Relaxed structures from a DFT study of the aqueous oxidation of the Ge-H bond of GeH3-H by peracetic acid; 3 further explicit waters, one-step oxidation

They can include metastable forms and fragments. Learned potentials proposed many of the starting structures.

The reactants' complex (2 C, 1 Ge, 14 H and 6 O atoms, singlet), relaxed in B3LYP-D4 in a continuum of water:
23
pbc="F F F"
Ge 1.944 1.302 -0.71
H 1.018 0.63 -1.736
O -1.748 -1.614 -0.337
O -1.857 -0.414 -1.108
C -1.86 0.706 -0.353
C -2.022 1.922 -1.213
O -1.749 0.705 0.856
O -0.483 -1.049 2.645
O 1.869 -1.827 1.498
O 0.697 -2.34 -0.888
H 2.304 2.718 -1.197
H 3.231 0.472 -0.56
H 1.233 1.392 0.649
H -0.798 -1.906 -0.559
H -1.158 2.581 -1.035
H -2.09 1.67 -2.278
H -2.93 2.453 -0.892
H -0.966 -0.507 1.984
H -0.401 -0.478 3.424
H 1.061 -1.493 1.966
H 2.459 -1.06 1.436
H 1.047 -1.715 -1.542
H 1.201 -2.146 -0.052

The products' complex (2 C, 1 Ge, 14 H and 6 O atoms, singlet), relaxed in B3LYP-D4 in a continuum of water:
23
pbc="F F F"
Ge -2.493 1.223 -1.405
H -1.313 -0.319 0.035
O -1.09 0.224 -0.771
O 0.87 0.583 2.005
C 1.469 1.298 1.203
C 2.712 2.065 1.551
O 1.08 1.464 -0.048
O 0.05 -1.844 -2.153
O -1.201 -1.22 1.485
O 0.063 -3.322 0.176
H -2.966 2.129 -0.259
H -1.871 2.004 -2.567
H -3.581 0.238 -1.858
H 0.224 0.962 -0.277
H 2.534 3.14 1.387
H 2.998 1.887 2.594
H 3.529 1.762 0.878
H 0.939 -1.58 -2.435
H -0.343 -1.033 -1.745
H -0.456 -0.639 1.756
H -0.77 -2.025 1.111
H 0.087 -2.878 -0.708
H -0.473 -4.119 0.045
